Relaxed point defects in ZnGa2Ir3 (P-3m1)

Each is one defect in a periodic cell, named by the atoms that it adds and removes. Nearby atoms may have rearranged, and its site needn't be the most stable one. Unless it was free, the lattice is the bulk crystal's, which may come from another functional.

One interstitial H atom (Ga16HIr24Zn8), relaxed in r2SCAN with the lattice free:
49
Lattice="8.5113 0 0 0 -0.0155 -10.4835 12.767 7.3896 -10.4725" pbc="T T T"
Ir 12.763 7.36 -18.306
Ga 8.508 4.909 -17.372
Ga 12.763 4.9 -17.388
Ir 10.635 6.14 -16.62
Ir 14.892 6.14 -16.62
Zn 6.379 3.673 -15.705
Zn 10.636 3.673 -15.705
Zn 12.763 7.369 -15.696
Ir 12.763 4.898 -14.784
Ir 17.019 4.916 -14.801
Ga 10.639 6.14 -14.014
Ga 14.887 6.14 -14.014
Ir 6.395 3.676 -13.078
Ir 10.62 3.676 -13.078
Ir 12.763 7.338 -13.088
Ga 2.149 1.188 -12.174
Ga 6.354 1.188 -12.174
Ga 12.763 4.911 -12.152
Ga 17.019 4.95 -12.221
Ir 8.507 2.336 -11.462
Ir 4.253 2.45 -11.395
Ir 10.616 6.137 -11.367
Ir 14.911 6.138 -11.367
Zn 4.252 0.013 -10.474
H 8.518 3.681 -10.464
Zn 10.666 3.681 -10.464
Zn 14.864 3.681 -10.464
Zn 12.763 7.349 -10.454
Ir 6.399 1.225 -9.56
Ir 10.616 1.225 -9.561
Ir 12.764 4.913 -9.532
Ir 17.018 5.026 -9.466
Ga 4.252 2.451 -8.775
Ga 14.866 6.174 -8.753
Ga 19.172 6.174 -8.753
Ga 8.507 2.412 -8.707
Ir 4.252 0.024 -7.84
Ir 6.395 3.686 -7.849
Ir 10.62 3.686 -7.849
Ga 2.127 1.222 -6.913
Ga 6.376 1.222 -6.913
Ir 8.507 2.447 -6.126
Ir 12.763 2.465 -6.144
Zn 4.252 -0.007 -5.232
Ir 2.123 1.222 -4.307
Ir 6.38 1.222 -4.307
Ga 8.508 2.454 -3.555
Ga 12.763 2.463 -3.539
Ir 4.252 0.002 -2.621
